Relaxed structures: Sb2GaP3

In Sb2GaP3, every Ga atom was replaced by Al or In. Each began in the structure of Sb2GaP3, and the atoms and the lattice relaxed within its symmetry.

Sb2InP3 (P-6m2), held on the lattice of Sb2GaP3, relaxed in PBE (VASP):
{"group": "P-6m2", "cell": {"a": 4.557, "c": 8.579}, "sites": [["In", "1f", "2/3", "1/3", 0.5], ["P", "1d", "1/3", "2/3", 0.5], ["P", "2i", "2/3", "1/3", 0.1784], ["Sb", "2h", "1/3", "2/3", 0.1789]]}
